Relaxed structures: SiCP2

The Si and C atoms of SiCP2 were arranged in different patterns on the sites that they share. All patterns used one cell of 16 atoms with 8 of these sites, and the atoms and the lattice relaxed.

SiCP2 (Pmn21), relaxed in r2SCAN (VASP):
{"group": "Pmn2_1", "cell": {"a": 3.236, "b": 5.506, "c": 6.658}, "sites": [["C", "2a", 0, 0.7117, 0.8545], ["P", "2a", 0, 0.4876, 0.3632], ["P", "2a", 0, 0.9347, 0.647], ["Si", "2a", 0, 0.7992, 0.1354]]}

SiCP2 (Pmn21), relaxed in PBEsol (Quantum ESPRESSO):
{"group": "Pmn2_1", "cell": {"a": 3.23, "b": 5.524, "c": 6.415}, "sites": [["C", "2a", 0, 0.7085, 0.8526], ["P", "2a", 0, 0.4857, 0.3732], ["P", "2a", 0, 0.9235, 0.6332], ["Si", "2a", 0, 0.8045, 0.1411]]}

SiCP2 (P1), relaxed in r2SCAN (VASP):
16
Lattice="-4.7583 0.0489 -2.8323 5.9958 -0.8792 -4.9538 0.5346 -6.4276 -0.8202" pbc="T T T"
P 3.359 -6.716 -6.671
C 3.204 -3.214 -6.526
P -0.404 -1.652 -6.311
C -1.581 -3.981 -5.283
P 5.635 -4.922 -5.027
C 5.468 -1.815 -4.975
P 2.29 -3.485 -4.94
Si 1.01 -5.448 -4.468
Si 0.809 -1.762 -4.35
P -0.509 -3.683 -3.854
Si -3.762 -5.659 -3.66
C 3.393 -3.229 -3.538
P -3.878 -2.171 -3.15
P 2.349 -5.636 -2.606
Si -1.621 -3.828 -1.9
P -1.587 -0.86 -1.593

SiCP2 (P1), relaxed in PBEsol (Quantum ESPRESSO):
16
Lattice="-4.7062 0.0418 -2.7841 5.9142 -0.8762 -4.845 0.524 -6.3652 -0.8134" pbc="T T T"
P 3.254 -6.696 -6.456
C 3.158 -3.162 -6.442
P -0.437 -1.59 -6.211
C -1.551 -3.963 -5.179
P 2.226 -3.438 -4.876
C 5.396 -1.803 -4.901
P 5.527 -4.895 -4.827
Si 1.006 -5.463 -4.407
Si 0.79 -1.685 -4.245
P -0.47 -3.683 -3.752
Si -3.721 -5.6 -3.601
C 3.329 -3.176 -3.472
P -3.849 -2.165 -3.156
P 2.392 -5.646 -2.563
Si -1.634 -3.815 -1.828
P -1.56 -0.816 -1.623

SiCP2 (P2/m), relaxed in r2SCAN (VASP):
{"group": "P2/m", "cell": {"a": 5.783, "b": 3.3, "c": 5.851, "beta": 97.54}, "sites": [["C", "2n", 0.3894, 0.5, 0.5584], ["P", "2m", 0.4013, 0, 0.7426], ["P", "2n", 0.1228, 0.5, 0.3443], ["Si", "2m", 0.2042, 0, 0.0987]]}

SiCP2 (P2/m), relaxed in PBEsol (Quantum ESPRESSO):
{"group": "P2/m", "cell": {"a": 5.706, "b": 3.265, "c": 5.835, "beta": 97.67}, "sites": [["C", "2n", 0.3889, 0.5, 0.5577], ["P", "2m", 0.3979, 0, 0.7417], ["P", "2n", 0.1157, 0.5, 0.3453], ["Si", "2m", 0.2054, 0, 0.0947]]}

SiCP2 (P21), unstable to distortion according to a learned potential, relaxed in r2SCAN (VASP):
{"group": "P2_1", "cell": {"a": 6.657, "b": 5.605, "c": 6.928, "beta": 116.83}, "sites": [["C", "2a", 0.285, 0.0986, 0.7565], ["C", "2a", 0.3619, 0.9105, 0.9279], ["P", "2a", 0.0152, 0.6023, 0.4832], ["P", "2a", 0.1796, 0.9094, 0.0538], ["P", "2a", 0.3416, 0.3987, 0.8978], ["P", "2a", 0.3559, 0.078, 0.5221], ["Si", "2a", 0.1961, 0.308, 0.1571], ["Si", "2a", 0.2851, 0.6944, 0.3628]]}

SiCP2 (P21), unstable to distortion according to a learned potential, relaxed in PBEsol (Quantum ESPRESSO):
{"group": "P2_1", "cell": {"a": 6.687, "b": 5.436, "c": 6.962, "beta": 118.21}, "sites": [["C", "2a", 0.282, 0.0935, 0.7548], ["C", "2a", 0.364, 0.9049, 0.9285], ["P", "2a", 0.0206, 0.5889, 0.4878], ["P", "2a", 0.1834, 0.9079, 0.0546], ["P", "2a", 0.334, 0.4106, 0.8867], ["P", "2a", 0.3484, 0.0865, 0.5201], ["Si", "2a", 0.1991, 0.3137, 0.153], ["Si", "2a", 0.2884, 0.6941, 0.3708]]}
